Relaxed crystal structures

KTi2Ni3Sb3 (P3m1), relaxed in r2SCAN:
{"group": "P3m1", "cell": {"a": 4.197, "c": 12.307}, "sites": [["K", "1a", 0, 0, 0], ["Ti", "1c", "2/3", "1/3", 0.3491], ["Ti", "1b", "1/3", "2/3", 0.6322], ["Ni", "1a", 0, 0, 0.2913], ["Ni", "1c", "2/3", "1/3", 0.5593], ["Ni", "1b", "1/3", "2/3", 0.8097], ["Sb", "1b", "1/3", "2/3", 0.209], ["Sb", "1a", 0, 0, 0.4929], ["Sb", "1c", "2/3", "1/3", 0.7752]]}

NaTi2Ni3Sb3 (Imm2), relaxed in r2SCAN:
{"group": "Imm2", "cell": {"a": 4.221, "b": 12.686, "c": 5.954}, "sites": [["Na", "2a", 0, 0, 0], ["Ti", "4d", 0, 0.3345, 0.0099], ["Sb", "2a", 0, 0, 0.4966], ["Sb", "4d", 0, 0.3354, 0.5104], ["Ni", "4d", 0, 0.1753, 0.2695], ["Ni", "2b", 0, 0.5, 0.2233]]}

KTi2Ni3Bi3 (Imm2), relaxed in r2SCAN:
{"group": "Imm2", "cell": {"a": 4.388, "b": 13.282, "c": 6.269}, "sites": [["K", "2a", 0, 0, 0], ["Ti", "4d", 0, 0.336, 0.0263], ["Bi", "2a", 0, 0, 0.4955], ["Bi", "4d", 0, 0.3288, 0.5336], ["Ni", "4d", 0, 0.1786, 0.2877], ["Ni", "2b", 0, 0.5, 0.2119]]}

NaTi2Ni3Bi3 (Imm2), relaxed in r2SCAN:
{"group": "Imm2", "cell": {"a": 4.328, "b": 12.964, "c": 6.098}, "sites": [["Na", "2a", 0, 0, 0], ["Ti", "4d", 0, 0.3339, 0.0155], ["Bi", "2a", 0, 0, 0.4964], ["Bi", "4d", 0, 0.3376, 0.5169], ["Ni", "4d", 0, 0.1771, 0.2752], ["Ni", "2b", 0, 0.5, 0.2231]]}

Ti3Ru2CuSb3 (Imm2), relaxed in r2SCAN:
{"group": "Imm2", "cell": {"a": 4.307, "b": 12.889, "c": 6.097}, "sites": [["Cu", "2a", 0, 0, 0], ["Ru", "4d", 0, 0.3355, -0.0045], ["Sb", "4d", 0, 0.1661, 0.2436], ["Sb", "2b", 0, 0.5, 0.2569], ["Ti", "4d", 0, 0.1713, 0.7415], ["Ti", "2b", 0, 0.5, 0.7607]]}
